Relaxed structures: Si0.53125Ge0.34375Sn0.125/Ge on Si0.25Ge0.75(001)

Each layer is strained to the substrate's lattice, and an alloy is one quasirandom cell.

Bulk Si0.53125Ge0.34375Sn0.125, strained in its (001) plane (11 Ge, 17 Si and 4 Sn atoms), relaxed in r2SCAN+rVV10:
32
Lattice="7.9139 0 0 0 7.9139 0 0 0 11.3407" pbc="T T T"
Sn 3.919 0.072 0.745
Ge 0.034 4.022 0.727
Ge 0.055 7.841 0.676
Ge 3.911 3.908 0.808
Si 5.942 4.022 2.075
Ge 6.045 7.831 2.147
Si 1.959 3.99 2.207
Ge 1.887 7.879 2.289
Ge 1.946 2.024 3.637
Sn 5.967 2.013 3.626
Si 1.988 5.89 3.598
Ge 5.918 5.883 3.584
Ge 0.044 5.9 4.99
Si 3.908 5.919 4.971
Si 0.09 1.999 5.11
Si 3.868 1.988 5.09
Si 0.039 0.005 6.345
Si 3.917 7.876 6.346
Si 0.035 3.942 6.393
Si 3.919 3.993 6.394
Si 5.964 4.048 7.641
Ge 5.949 7.827 7.661
Ge 1.966 0.009 7.795
Si 1.947 3.961 7.77
Si 1.855 5.898 9.084
Si 6.078 5.895 9.064
Si 1.979 2.035 9.184
Sn 5.918 2.021 9.183
Sn 3.959 5.839 10.461
Si 0.025 5.914 10.542
Si 3.824 2.102 10.619
Ge 0.113 1.99 10.69

A superlattice of the two layers (67 Ge, 23 Si and 6 Sn atoms), relaxed in r2SCAN:
96
Lattice="7.9139 0 0 0 7.9139 0 0 0 34.0896" pbc="T T T"
Sn 3.938 7.909 0.712
Ge 0.023 3.986 0.796
Ge 3.936 3.99 0.759
Ge 0.034 7.897 0.757
Si 5.924 4.054 2.104
Si 1.991 3.984 2.201
Ge 6.016 7.818 2.191
Ge 1.916 7.907 2.292
Sn 5.93 2.025 3.629
Si 1.995 5.898 3.586
Ge 5.923 5.885 3.632
Ge 1.984 2.037 3.651
Ge 0.062 5.904 5.001
Si 3.9 5.922 4.983
Si 0.088 2.008 5.08
Si 3.871 1.996 5.128
Si 0.044 0.02 6.335
Si 0.04 3.939 6.389
Si 3.917 4.002 6.409
Si 3.915 7.876 6.358
Si 5.968 4.051 7.64
Ge 5.955 7.83 7.655
Ge 1.962 0.015 7.793
Si 1.945 3.961 7.772
Si 1.851 5.9 9.076
Si 6.081 5.898 9.057
Si 1.979 2.037 9.18
Sn 5.916 2.022 9.181
Sn 3.959 5.846 10.451
Si 0.025 5.913 10.528
Si 3.818 2.102 10.614
Ge 0.115 1.992 10.68
Ge 0.033 4.026 12.05
Ge 0.058 7.837 11.996
Sn 3.913 0.075 12.084
Ge 3.902 3.91 12.137
Si 5.943 4.013 13.388
Si 1.949 3.992 13.538
Ge 6.053 7.836 13.463
Ge 1.873 7.867 13.623
Sn 5.986 2.012 14.95
Si 1.979 5.883 14.948
Ge 5.916 5.877 14.878
Ge 1.92 2.02 14.956
Ge 0.007 5.886 16.314
Si 3.933 5.915 16.274
Si 3.86 1.976 16.353
Si 0.091 2 16.465
Ge 3.933 3.963 17.698
Ge 0.018 7.895 17.733
Ge 3.93 7.886 17.678
Ge 0.018 3.953 17.804
Ge 5.908 3.949 19.148
Ge 5.918 7.904 19.116
Ge 2.002 3.976 19.193
Ge 1.988 7.877 19.163
Ge 1.99 1.964 20.567
Ge 5.918 1.962 20.558
Ge 1.99 5.934 20.617
Ge 5.921 5.934 20.561
Ge 3.957 1.966 22.003
Ge 7.909 1.969 21.977
Ge 3.97 5.934 22.018
Ge 7.9 5.931 21.997
Ge 3.961 3.948 23.427
Ge 7.908 3.946 23.415
Ge 3.961 7.911 23.429
Ge 7.909 7.912 23.416
Ge 5.935 0 24.844
Ge 1.976 3.954 24.844
Ge 1.979 7.911 24.838
Ge 5.937 3.951 24.85
Ge 1.983 1.971 26.265
Ge 5.934 1.97 26.266
Ge 1.983 5.939 26.267
Ge 5.933 5.939 26.266
Ge 3.962 1.976 27.693
Ge 7.912 1.964 27.675
Ge 3.96 5.939 27.701
Ge 0 5.952 27.681
Ge 3.964 0.007 29.131
Ge 7.912 0.007 29.126
Ge 3.965 3.952 29.118
Ge 7.91 3.955 29.06
Ge 1.977 0.016 30.549
Ge 1.949 3.947 30.489
Ge 5.97 3.959 30.514
Ge 5.941 0.006 30.569
Ge 1.955 5.91 31.908
Ge 1.956 2.011 31.965
Ge 5.966 2.01 31.973
Ge 5.962 5.913 31.965
Ge 3.958 2.092 33.337
Ge 3.93 5.846 33.295
Ge 0.033 5.928 33.401
Ge 0.007 1.996 33.45
